Relaxed structures from a DFT study of Ti on Hf's site next to a vacancy of O in HfO2 (P21/c); on the O site with 3 Hf at a mean 2.08 Å

They can include metastable forms, forms that only their symmetry keeps from distorting, and reference structures, such as a clean host or a free molecule. Many lattices were held, and may come from another functional. Learned potentials proposed many of the starting structures, and made any amorphous part.

A supercell with the defect (47 Hf, 95 O and 1 Ti atoms, net moment 2 μB), relaxed in HSE06:
143
Lattice="-4.2489 10.3633 -5.2169 4.2489 10.3633 5.2169 11.0918 -5.1816 -5.2374" pbc="T T T"
Ti 7.694 5.434 -8.906
O 6.132 6.532 -7.916
O 6.63 3.829 -7.723
O 6.663 9.032 -7.731
O 8.466 5.993 -7.1
O 8.475 0.853 -7.033
O 3.36 6.046 -7.036
O 8.484 11.236 -7.046
Hf 5.104 4.968 -6.774
Hf 5.093 10.145 -6.766
Hf 7.304 2.379 -6.336
Hf 7.303 7.529 -6.344
Hf 2.215 7.558 -6.322
O 9.041 3.457 -6.092
O 9.031 8.621 -6.054
O 9.021 -1.727 -6.041
O 3.905 3.467 -6.024
O 3.913 8.644 -6.032
O -1.237 8.719 -5.92
O 10.821 -3.899 -5.363
O 5.744 1.256 -5.35
O 10.848 1.257 -5.36
O 5.739 6.434 -5.331
O 10.853 6.444 -5.342
O 0.606 6.456 -5.328
O 0.633 11.615 -5.342
O 5.742 11.621 -5.347
O 10.875 11.622 -5.348
O 6.223 3.922 -5.116
O 1.122 9.1 -5.116
O 6.219 9.099 -5.123
O 8.066 6.87 -4.468
O -2.162 12.031 -4.45
O 8.051 1.731 -4.438
O 2.928 6.891 -4.429
O 2.934 12.077 -4.426
O 8.061 12.08 -4.435
Hf 4.658 2.8 -4.157
Hf 9.767 2.804 -4.16
Hf -0.394 7.897 -4.183
Hf 9.756 7.991 -4.153
Hf 9.785 -2.404 -4.148
Hf 4.654 7.984 -4.146
Hf -0.503 13.153 -4.148
Hf 4.651 13.173 -4.148
Hf 9.789 13.204 -4.145
Hf 6.889 0.216 -3.71
Hf 11.981 0.21 -3.711
Hf 1.782 5.37 -3.681
Hf 6.87 5.396 -3.708
Hf 12 5.396 -3.691
Hf 1.75 10.591 -3.71
Hf 6.876 10.586 -3.716
Hf 11.984 10.582 -3.701
Hf 6.872 15.762 -3.703
O 8.6 -0.872 -3.428
O 3.481 4.293 -3.402
O 8.595 4.308 -3.438
O 3.442 9.471 -3.411
O 8.579 9.478 -3.423
O 3.461 14.67 -3.405
O 8.574 14.671 -3.424
O 5.313 1.33 -2.738
O 10.424 1.339 -2.746
O 0.217 6.491 -2.724
O 5.306 6.514 -2.728
O 10.421 6.52 -2.74
O 0.17 11.687 -2.723
O 5.298 11.692 -2.741
O 10.421 11.692 -2.742
O 5.301 16.879 -2.725
O 0.479 9.028 -2.563
O 5.784 -1.336 -2.509
O 0.668 3.83 -2.5
O 5.79 3.846 -2.503
O 10.898 3.847 -2.514
O 5.768 9.027 -2.511
O 10.897 9.034 -2.512
O 0.668 14.21 -2.489
O 5.773 14.207 -2.51
O 2.522 0.887 -1.847
O 7.622 0.874 -1.824
O 12.723 6.047 -1.818
O 2.508 6.054 -1.806
O 7.624 6.066 -1.836
O 2.475 11.223 -1.817
O 7.614 11.237 -1.834
O 2.504 16.449 -1.791
Hf 4.221 -0.21 -1.537
Hf -0.898 4.946 -1.522
Hf 4.224 4.956 -1.519
Hf 9.335 4.967 -1.547
Hf 4.21 10.145 -1.539
Hf 9.332 10.15 -1.542
Hf -0.904 10.204 -1.468
Hf -0.895 15.328 -1.525
Hf 4.207 15.325 -1.545
Hf 1.325 2.343 -1.064
Hf 6.442 2.377 -1.096
Hf 11.567 2.378 -1.092
Hf 1.31 7.548 -1.083
Hf 6.437 7.553 -1.092
Hf 11.554 7.557 -1.094
Hf 1.328 12.749 -1.083
Hf 6.447 12.737 -1.098
Hf 1.306 17.959 -1.058
O 3.034 3.466 -0.8
O 8.151 3.471 -0.808
O 13.271 3.47 -0.813
O 3.011 8.655 -0.81
O 8.143 8.657 -0.803
O 3.042 13.822 -0.809
O 4.87 6.439 -0.116
O 9.981 6.436 -0.129
O 4.871 11.624 -0.129
O 0.24 3.929 0.116
O 5.346 3.924 0.111
O 10.462 3.926 0.099
O 0.245 9.115 0.11
O 5.333 9.105 0.101
O 10.458 9.107 0.099
O 0.233 14.29 0.121
O 5.35 14.3 0.101
O 0.242 19.487 0.109
O 2.058 6.902 0.783
O 7.183 6.886 0.785
O 12.285 6.908 0.791
O 2.068 12.089 0.803
O 7.192 12.065 0.773
O 2.059 17.335 0.866
Hf 3.777 7.991 1.08
Hf 8.897 7.984 1.069
Hf 3.793 13.167 1.082
Hf 5.992 5.402 1.53
Hf 6.006 10.578 1.517
O 2.608 4.31 1.808
O 2.614 9.489 1.817
O 7.705 9.456 1.827
O 2.62 14.688 1.791
O 4.433 6.522 2.494
O 4.445 11.684 2.486
O 4.925 9.03 2.721
Hf 3.368 10.156 3.718

A supercell with the defect (47 Hf, 95 O and 1 Ti atoms), relaxed in HSE06:
143
Lattice="-4.2489 10.3633 -5.2169 4.2489 10.3633 5.2169 11.0918 -5.1816 -5.2374" pbc="T T T"
Ti 7.843 5.447 -8.911
O 6.322 6.504 -7.945
O 6.642 3.825 -7.716
O 6.645 9.032 -7.738
O 8.49 0.889 -7.053
O 3.399 6.079 -7.054
O 8.477 11.223 -7.036
Hf 5.113 4.951 -6.775
Hf 5.082 10.148 -6.768
Hf 7.286 7.556 -6.352
Hf 7.297 2.376 -6.326
Hf 2.196 7.554 -6.309
O 9.042 8.581 -6.099
O 9.02 -1.705 -6.027
O 3.909 3.473 -6.027
O 8.99 3.523 -6.021
O -1.208 8.658 -6.005
O 3.904 8.659 -6.019
O 10.821 -3.884 -5.378
O 5.741 1.253 -5.352
O 10.848 1.261 -5.356
O 5.744 6.439 -5.364
O 10.847 6.428 -5.377
O 10.86 11.613 -5.353
O 0.62 6.452 -5.332
O 0.622 11.623 -5.337
O 5.745 11.612 -5.343
O 6.212 3.92 -5.107
O 1.101 9.113 -5.101
O 6.241 9.082 -5.137
O 8.104 6.797 -4.558
O 8.059 1.711 -4.446
O 2.943 6.888 -4.431
O 2.94 12.076 -4.432
O 8.066 12.08 -4.433
O -2.216 12.051 -4.349
Hf 9.797 -2.398 -4.161
Hf 4.653 7.986 -4.152
Hf 9.77 7.965 -4.178
Hf 4.647 2.805 -4.145
Hf 9.762 2.812 -4.149
Hf -0.483 8.008 -4.135
Hf -0.473 13.17 -4.123
Hf 4.653 13.177 -4.141
Hf 9.803 13.202 -4.146
Hf 6.885 0.214 -3.71
Hf 11.984 0.223 -3.713
Hf 1.754 5.401 -3.694
Hf 6.875 5.388 -3.714
Hf 11.996 5.389 -3.708
Hf 1.764 10.586 -3.703
Hf 6.887 10.585 -3.716
Hf 11.983 10.58 -3.712
Hf 6.882 15.768 -3.701
O 8.593 -0.883 -3.422
O 3.463 4.294 -3.4
O 8.572 4.28 -3.397
O 8.579 9.448 -3.442
O 3.467 9.479 -3.415
O -1.674 9.55 -3.38
O 3.468 14.668 -3.404
O 8.59 14.677 -3.423
O 10.422 6.512 -2.756
O 5.311 1.333 -2.736
O 10.426 1.34 -2.74
O 0.195 6.524 -2.728
O 5.313 6.508 -2.743
O 0.191 11.696 -2.727
O 5.312 11.697 -2.738
O 10.422 11.684 -2.746
O 5.313 16.88 -2.729
O 5.785 -1.335 -2.502
O 0.663 3.838 -2.493
O 5.779 3.848 -2.496
O 10.897 3.85 -2.508
O 0.635 9.034 -2.494
O 5.782 9.025 -2.516
O 10.901 9.025 -2.515
O 0.666 14.207 -2.498
O 5.783 14.215 -2.5
O 7.642 6.092 -1.863
O 2.503 0.879 -1.808
O 7.624 0.884 -1.83
O 2.498 6.05 -1.809
O 12.729 6.053 -1.83
O 2.505 11.237 -1.821
O 7.624 11.234 -1.839
O 2.498 16.431 -1.813
Hf 4.22 -0.213 -1.534
Hf -0.899 4.967 -1.527
Hf 4.206 4.95 -1.524
Hf 9.336 4.965 -1.541
Hf -0.894 10.136 -1.546
Hf 4.223 10.146 -1.538
Hf 9.338 10.139 -1.549
Hf -0.894 15.329 -1.531
Hf 4.211 15.336 -1.529
Hf 1.302 2.36 -1.08
Hf 6.439 2.377 -1.091
Hf 11.568 2.376 -1.086
Hf 1.324 7.556 -1.08
Hf 6.441 7.554 -1.099
Hf 11.565 7.556 -1.1
Hf 1.327 12.734 -1.089
Hf 6.447 12.737 -1.098
Hf 1.315 17.942 -1.071
O 3.026 3.445 -0.78
O 8.144 3.485 -0.794
O 13.273 3.471 -0.814
O 3.037 8.651 -0.804
O 8.149 8.656 -0.805
O 3.036 13.831 -0.802
O 4.878 6.437 -0.126
O 9.998 6.44 -0.131
O 4.876 11.622 -0.129
O 0.246 3.934 0.116
O 5.339 3.922 0.116
O 10.465 3.924 0.105
O 0.236 9.1 0.115
O 5.351 9.108 0.105
O 10.464 9.106 0.098
O 0.225 14.281 0.113
O 5.348 14.294 0.109
O 0.245 19.48 0.123
O 2.066 6.905 0.798
O 7.194 6.885 0.776
O 12.315 6.896 0.782
O 2.064 12.081 0.793
O 7.189 12.072 0.779
O 2.067 17.277 0.81
Hf 3.785 7.995 1.081
Hf 8.901 7.991 1.069
Hf 3.785 13.171 1.076
Hf 6.006 5.403 1.524
Hf 6.008 10.579 1.52
O 2.612 4.321 1.797
O 2.616 9.49 1.815
O 7.718 9.482 1.809
O 2.609 14.673 1.806
O 4.435 6.518 2.49
O 4.448 11.696 2.483
O 4.923 9.033 2.72
Hf 3.369 10.154 3.719
